Relaxed surfaces of Y8CN3 (R-3m)

Miller indices refer to the conventional cell with roughly a = 7.1 Å, c = 17.8 Å. A slab's termination, or an adsorbate's site, needn't be the most stable one. Unless it was free, the lattice is the bulk crystal's, which may come from another functional.

A (0001) slab (2 C, 6 N and 16 Y atoms), relaxed in RPBE:
24
Lattice="7.0244 0 0 -3.5122 6.0833 0 0 0 23.9136" pbc="T T F"
Y 1.749 1.01 7.538
Y 5.275 1.01 7.538
Y 3.512 4.063 7.538
Y 0 4.056 7.589
C 3.512 2.028 8.938
N 0 2.03 8.976
N -1.754 5.068 8.976
N 1.754 5.068 8.976
Y 0 0 10.261
Y -1.749 3.046 10.289
Y 1.749 3.046 10.289
Y 0 6.075 10.289
Y 0 2.036 13.624
Y -1.749 5.065 13.624
Y 1.749 5.065 13.624
Y 3.512 2.028 13.652
N -1.754 3.043 14.938
N 1.754 3.043 14.938
N 0 6.081 14.938
C 0 0 14.976
Y 0 4.056 16.325
Y 1.763 1.018 16.376
Y 5.261 1.018 16.376
Y 3.512 4.048 16.376

A (0001) slab with N added as an adsorbate (2 C, 7 N and 16 Y atoms), relaxed in RPBE with the first 12 atoms held:
25
Lattice="7.0244 0 0 -3.5122 6.0833 0 0 0 23.9136" pbc="T T F"
Y 1.749 1.01 6.288
Y 5.275 1.01 6.288
Y 0 4.056 6.339
Y 3.512 4.063 6.288
N 0 2.03 7.726
C 3.512 2.028 7.688
N -1.754 5.068 7.726
N 1.754 5.068 7.726
Y 0 0 9.011
Y -1.749 3.046 9.039
Y 1.749 3.046 9.039
Y 0 6.075 9.039
Y -0.02 2.045 12.401
Y 3.525 2.035 12.437
Y -1.751 5.043 12.401
Y 1.75 5.066 12.386
N 5.256 3.034 13.564
C 0.043 0.025 13.706
N 3.477 0.012 13.674
N 1.749 3.006 13.674
Y 1.751 1.011 15.117
Y 5.256 0.919 15.223
Y 0.057 4.088 15.203
Y 3.424 4.092 15.223
N 1.719 5.048 16.137

A (0001) slab with N added as an adsorbate (2 C, 7 N and 16 Y atoms), relaxed in RPBE with the first 12 atoms held:
25
Lattice="7.0244 0 0 -3.5122 6.0833 0 0 0 23.9136" pbc="T T F"
Y 1.749 1.01 6.288
Y 5.275 1.01 6.288
Y 0 4.056 6.339
Y 3.512 4.063 6.288
N 0 2.03 7.726
C 3.512 2.028 7.688
N -1.754 5.068 7.726
N 1.754 5.068 7.726
Y 0 0 9.011
Y -1.749 3.046 9.039
Y 1.749 3.046 9.039
Y 0 6.075 9.039
Y -0.004 2.038 12.382
Y 3.524 2.034 12.391
Y -1.749 5.061 12.382
Y 1.748 5.065 12.465
N 5.264 3.039 13.458
N 3.475 0.037 13.694
N 1.77 2.991 13.694
C 0.043 0.025 13.788
Y 1.785 1.031 15.072
Y 5.263 1.128 15.249
Y -0.072 4.014 15.241
Y 3.608 3.994 15.249
N -1.706 3.071 16.259

A (0001) slab with C added as an adsorbate (3 C, 6 N and 16 Y atoms), relaxed in RPBE with the first 12 atoms held:
25
Lattice="7.0244 0 0 -3.5122 6.0833 0 0 0 23.9136" pbc="T T F"
Y 1.749 1.01 6.288
Y 5.275 1.01 6.288
Y 0 4.056 6.339
Y 3.512 4.063 6.288
N 0 2.03 7.726
C 3.512 2.028 7.688
N -1.754 5.068 7.726
N 1.754 5.068 7.726
Y 0 0 9.011
Y -1.749 3.046 9.039
Y 1.749 3.046 9.039
Y 0 6.075 9.039
Y -0.016 2.04 12.384
Y 3.52 2.033 12.414
Y -1.754 5.05 12.384
Y 1.749 5.066 12.432
N 5.252 3.033 13.542
C 0.06 0.035 13.709
N 3.458 0.025 13.668
N 1.75 2.984 13.668
Y 1.76 1.017 15.108
Y 5.25 0.951 15.2
Y 0.029 4.073 15.159
Y 3.448 4.073 15.2
C 1.716 5.047 16.225

A (0001) slab with C added as an adsorbate (3 C, 6 N and 16 Y atoms), relaxed in RPBE with the first 12 atoms held:
25
Lattice="7.0244 0 0 -3.5122 6.0833 0 0 0 23.9136" pbc="T T F"
Y 1.749 1.01 6.288
Y 5.275 1.01 6.288
Y 0 4.056 6.339
Y 3.512 4.063 6.288
N 0 2.03 7.726
C 3.512 2.028 7.688
N -1.754 5.068 7.726
N 1.754 5.068 7.726
Y 0 0 9.011
Y -1.749 3.046 9.039
Y 1.749 3.046 9.039
Y 0 6.075 9.039
Y 0.001 2.034 12.348
Y -1.75 5.068 12.348
Y 3.518 2.031 12.363
Y 1.751 5.066 12.432
N 5.262 3.038 13.49
N 3.466 0.047 13.735
N 1.774 2.978 13.735
C 0.056 0.033 13.791
Y 1.778 1.026 15.08
Y 5.265 1.103 15.147
Y -0.062 4.02 15.095
Y 3.587 4.008 15.147
C -1.709 3.069 16.33

A (0001) slab with O added as an adsorbate (2 C, 6 N, 1 O and 16 Y atoms), relaxed in RPBE with the first 12 atoms held:
25
Lattice="7.0244 0 0 -3.5122 6.0833 0 0 0 23.9136" pbc="T T F"
Y 1.749 1.01 6.288
Y 5.275 1.01 6.288
Y 0 4.056 6.339
Y 3.512 4.063 6.288
N 0 2.03 7.726
C 3.512 2.028 7.688
N -1.754 5.068 7.726
N 1.754 5.068 7.726
Y 0 0 9.011
Y -1.749 3.046 9.039
Y 1.749 3.046 9.039
Y 0 6.075 9.039
Y -1.75 5.066 12.339
Y 0.016 2.045 12.403
Y 3.498 2.036 12.439
Y 1.749 5.047 12.403
C 7.011 0.008 13.71
N -1.75 3.04 13.691
N 1.76 3.04 13.653
N 0.005 6.079 13.691
Y 5.273 1.011 15.119
Y 1.764 0.929 15.19
Y -0.057 4.088 15.173
Y 3.589 4.091 15.19
O -1.725 5.051 16.159

A (0001) slab with O added as an adsorbate (2 C, 6 N, 1 O and 16 Y atoms), relaxed in RPBE with the first 12 atoms held:
25
Lattice="7.0244 0 0 -3.5122 6.0833 0 0 0 23.9136" pbc="T T F"
Y 1.749 1.01 6.288
Y 5.275 1.01 6.288
Y 0 4.056 6.339
Y 3.512 4.063 6.288
N 0 2.03 7.726
C 3.512 2.028 7.688
N -1.754 5.068 7.726
N 1.754 5.068 7.726
Y 0 0 9.011
Y -1.749 3.046 9.039
Y 1.749 3.046 9.039
Y 0 6.075 9.039
Y -0.004 2.037 12.389
Y 3.521 2.033 12.406
Y -1.75 5.061 12.389
Y 1.747 5.064 12.452
N -1.757 3.041 13.525
N 3.493 0.018 13.689
N 1.762 3.016 13.689
C 0.022 0.012 13.772
Y 1.784 1.03 15.076
Y 5.26 1.122 15.233
Y -0.08 4.009 15.224
Y 3.602 3.995 15.233
O -1.709 3.069 16.292

A (0001) slab with H added as an adsorbate (2 C, 1 H, 6 N and 16 Y atoms), relaxed in RPBE with the first 12 atoms held:
25
Lattice="7.0244 0 0 -3.5122 6.0833 0 0 0 23.9136" pbc="T T F"
Y 1.749 1.01 6.288
Y 5.275 1.01 6.288
Y 0 4.056 6.339
Y 3.512 4.063 6.288
N 0 2.03 7.726
C 3.512 2.028 7.688
N -1.754 5.068 7.726
N 1.754 5.068 7.726
Y 0 0 9.011
Y -1.749 3.046 9.039
Y 1.749 3.046 9.039
Y 0 6.075 9.039
Y 0 2.04 12.366
Y 3.512 2.025 12.404
Y -1.742 5.074 12.377
Y 1.742 5.074 12.377
C 0 0 13.729
N 3.512 0.011 13.713
N -1.755 3.045 13.71
N 1.755 3.045 13.71
Y 1.742 1.035 15.126
Y 5.282 1.035 15.126
Y 0 4.044 15.089
Y 3.512 4.055 15.099
H 0 2.069 16.139

A (0001) slab with H added as an adsorbate (2 C, 1 H, 6 N and 16 Y atoms), relaxed in RPBE with the first 12 atoms held:
25
Lattice="7.0244 0 0 -3.5122 6.0833 0 0 0 23.9136" pbc="T T F"
Y 1.749 1.01 6.288
Y 5.275 1.01 6.288
Y 0 4.056 6.339
Y 3.512 4.063 6.288
N 0 2.03 7.726
C 3.512 2.028 7.688
N -1.754 5.068 7.726
N 1.754 5.068 7.726
Y 0 0 9.011
Y -1.749 3.046 9.039
Y 1.749 3.046 9.039
Y 0 6.075 9.039
Y 0.007 2.04 12.381
Y 3.523 2.034 12.405
Y -1.742 5.07 12.381
Y 1.754 5.068 12.414
C 0.013 0.008 13.739
N 3.522 0.005 13.689
N -1.747 3.047 13.653
N 1.765 3.047 13.689
Y 1.786 1.031 15.096
Y -0.043 4.031 15.119
Y 5.269 1.084 15.153
Y 3.573 4.021 15.153
H -1.708 3.069 16.348

A (0001) slab with OH added as an adsorbate (2 C, 1 H, 6 N, 1 O and 16 Y atoms), relaxed in RPBE with the first 12 atoms held:
26
Lattice="7.0244 0 0 -3.5122 6.0833 0 0 0 23.9136" pbc="T T F"
Y 1.749 1.01 6.288
Y 5.275 1.01 6.288
Y 0 4.056 6.339
Y 3.512 4.063 6.288
N 0 2.03 7.726
C 3.512 2.028 7.688
N -1.754 5.068 7.726
N 1.754 5.068 7.726
Y 0 0 9.011
Y -1.749 3.046 9.039
Y 1.749 3.046 9.039
Y 0 6.075 9.039
Y -0.001 2.036 12.347
Y 3.511 2.018 12.404
Y -1.743 5.071 12.374
Y 1.741 5.071 12.374
C -0.001 0.006 13.729
N -1.745 3.039 13.714
N 1.743 3.039 13.714
N -0.001 6.082 13.714
Y 1.742 1.027 15.124
Y 5.28 1.027 15.124
Y -0.001 4.038 15.088
Y 3.511 4.053 15.089
O -0.001 2.056 16.404
H -0.001 2.103 17.374

A (0001) slab with OH added as an adsorbate (2 C, 1 H, 6 N, 1 O and 16 Y atoms), relaxed in RPBE with the first 12 atoms held:
26
Lattice="7.0244 0 0 -3.5122 6.0833 0 0 0 23.9136" pbc="T T F"
Y 1.749 1.01 6.288
Y 5.275 1.01 6.288
Y 0 4.056 6.339
Y 3.512 4.063 6.288
N 0 2.03 7.726
C 3.512 2.028 7.688
N -1.754 5.068 7.726
N 1.754 5.068 7.726
Y 0 0 9.011
Y -1.749 3.046 9.039
Y 1.749 3.046 9.039
Y 0 6.075 9.039
Y -0.008 2.036 12.377
Y 3.514 2.029 12.393
Y -1.754 5.058 12.377
Y 1.741 5.061 12.407
C 0.003 0.002 13.748
N 3.507 0.003 13.695
N 1.757 3.035 13.695
N 5.263 3.039 13.665
Y 1.776 1.025 15.055
Y 5.248 1.058 15.149
Y -0.039 4.033 15.125
Y 3.54 4.015 15.149
O -1.707 3.07 16.492
H -1.682 3.084 17.463

A (0001) slab (2 C, 6 N and 16 Y atoms), relaxed in r2SCAN+rVV10:
24
Lattice="7.0474 0 0 -3.5237 6.1032 0 0 0 23.9207" pbc="T T F"
Y 1.749 1.01 7.613
Y 5.298 1.01 7.613
Y 3.524 4.083 7.613
Y 0 4.069 7.667
N 0 2.04 9.029
C 3.524 2.034 8.986
N -1.757 5.083 9.029
N 1.757 5.083 9.029
Y 0 0 10.297
Y -1.753 3.057 10.327
Y 1.753 3.057 10.327
Y 0 6.093 10.327
Y 0 2.044 13.594
Y 3.524 2.034 13.624
Y -1.753 5.081 13.594
Y 1.753 5.081 13.594
C 0 0 14.935
N -1.757 3.054 14.891
N 1.757 3.054 14.891
N 0 6.098 14.891
Y 1.774 1.024 16.308
Y 5.273 1.024 16.308
Y 0 4.069 16.253
Y 3.524 4.054 16.308

A (01-15) slab (4 C, 12 N and 32 Y atoms), relaxed in r2SCAN+rVV10 with the first 16 atoms held:
48
Lattice="7.0474 0 0 3.5237 11.7721 0 0 0 27.3601" pbc="T T F"
Y 3.524 6.633 12.039
Y 7.047 6.633 12.015
Y 1.772 0.887 12.267
Y 5.275 0.887 12.267
N 3.524 2.449 12.917
C 7.047 2.449 12.917
Y 1.772 4.012 13.566
Y 5.275 4.012 13.566
Y 3.524 10.037 13.818
Y 7.047 10.037 13.794
N 5.286 11.585 14.453
N 8.809 11.585 14.453
Y 3.524 1.36 15.088
Y 7.047 1.359 15.111
Y 5.275 7.385 15.339
Y 8.82 7.385 15.339
Y 3.524 8.901 7.771
Y 7.047 8.883 7.823
N 5.299 10.46 8.515
N 8.796 10.46 8.515
Y 3.524 0.148 8.989
Y 7.047 0.118 9.029
Y 5.303 6.196 9.171
Y 8.792 6.196 9.171
C 3.524 7.739 9.85
N 7.047 7.764 9.869
Y 5.293 9.297 10.591
Y 8.802 9.297 10.591
Y 7.047 3.538 10.725
Y 3.524 3.526 10.77
N 1.768 5.087 11.367
N 5.279 5.087 11.367
N 3.524 8.946 15.997
C 7.047 8.956 16.024
Y 5.271 10.528 16.623
Y 8.824 10.528 16.623
Y 3.524 4.741 16.785
Y 7.047 4.762 16.797
N 5.281 6.284 17.499
N 8.814 6.284 17.499
Y 3.524 7.833 18.161
Y 7.047 7.834 18.209
Y 1.748 2.126 18.396
Y 5.3 2.126 18.396
N 7.047 3.627 18.842
C 3.524 3.636 18.886
Y 1.754 5.185 19.583
Y 5.294 5.185 19.583

A (10-17) slab (5 C, 15 N and 40 Y atoms), relaxed in r2SCAN+rVV10 with the first 28 atoms held:
60
Lattice="7.0474 0 0 -3.5237 15.4244 0 0 0 29.1185" pbc="T T F"
Y 1.752 4.582 12.09
Y 5.296 4.582 12.09
Y 0 12.196 12.339
Y 3.524 12.178 12.353
C 0 9.79 12.797
N 3.524 9.79 12.797
Y 3.524 7.401 13.241
Y 0 7.383 13.255
Y -1.752 14.997 13.505
Y 1.752 14.997 13.505
N -1.762 12.607 13.97
N 1.762 12.607 13.97
Y -1.772 10.216 14.435
Y 1.772 10.216 14.435
Y 0 2.407 14.684
Y 3.524 2.388 14.698
C 0 0 15.142
N 3.524 0 15.142
Y 0 13.036 15.586
Y 3.524 13.017 15.6
Y 1.752 5.208 15.849
Y 5.296 5.208 15.849
N 1.762 2.817 16.314
N 5.286 2.817 16.314
Y 1.772 0.427 16.779
Y 5.275 0.427 16.779
Y 0 8.023 17.043
Y 3.524 8.042 17.028
Y 0 0.615 8.2
Y 1.699 3.524 8.911
Y 5.348 3.524 8.911
Y 0 15.17 9.354
N 1.763 1.213 9.495
N 5.285 1.213 9.495
Y 0 6.495 10.015
Y 3.524 6.555 9.971
C 3.524 4.164 10.393
N 0 4.078 10.474
Y 0 1.725 11.127
Y 3.524 1.942 11.229
Y -1.77 9.351 11.151
Y 1.77 9.351 11.151
N 1.76 6.964 11.612
N 5.287 6.964 11.612
N 0 5.63 17.452
C 3.524 5.621 17.494
Y 0 3.243 17.915
Y 3.524 3.209 17.949
Y -1.765 10.824 18.177
Y 1.765 10.824 18.177
N -1.764 8.461 18.644
N 1.764 8.461 18.644
Y 1.743 6.03 19.13
Y 5.304 6.03 19.13
N 3.524 11.129 19.908
C 0 11.152 19.941
Y 0 8.821 20.29
Y 3.524 8.835 20.25
Y -1.797 11.794 21.209
Y 1.797 11.794 21.209

A (01-12) slab (3 C, 9 N and 24 Y atoms), relaxed in r2SCAN+rVV10 with the first 12 atoms held:
36
Lattice="7.0474 0 0 0 7.1879 0 0 0 28.0459" pbc="T T F"
Y 1.752 5.423 12.681
Y 5.296 5.423 12.681
Y 1.752 2.043 12.842
Y 5.296 2.043 12.842
N 0 3.733 12.762
C 3.524 3.733 12.762
Y 0 3.676 15.19
Y 3.524 3.686 15.212
Y 0 0.326 15.343
N 1.762 2.006 15.277
N 5.286 2.006 15.277
Y 3.524 0.336 15.365
Y 1.778 1.652 7.672
Y 5.27 1.652 7.672
C 0 0.074 7.859
N 3.524 0.089 7.897
Y 1.772 5.558 7.877
Y 5.275 5.558 7.877
N 1.76 5.478 10.23
N 5.287 5.478 10.23
Y 0 7.173 10.226
Y 3.524 7.153 10.232
Y 0 3.797 10.304
Y 3.524 3.786 10.288
Y 1.776 1.955 17.743
Y 5.272 1.955 17.743
C 0 0.266 17.814
N 3.524 0.265 17.805
Y 1.769 5.751 17.814
Y 5.278 5.751 17.814
Y 3.524 0.178 20.134
Y 0 0.174 20.191
N 1.778 5.642 20.194
N 5.269 5.642 20.194
Y 0 4.113 20.319
Y 3.524 4.108 20.368
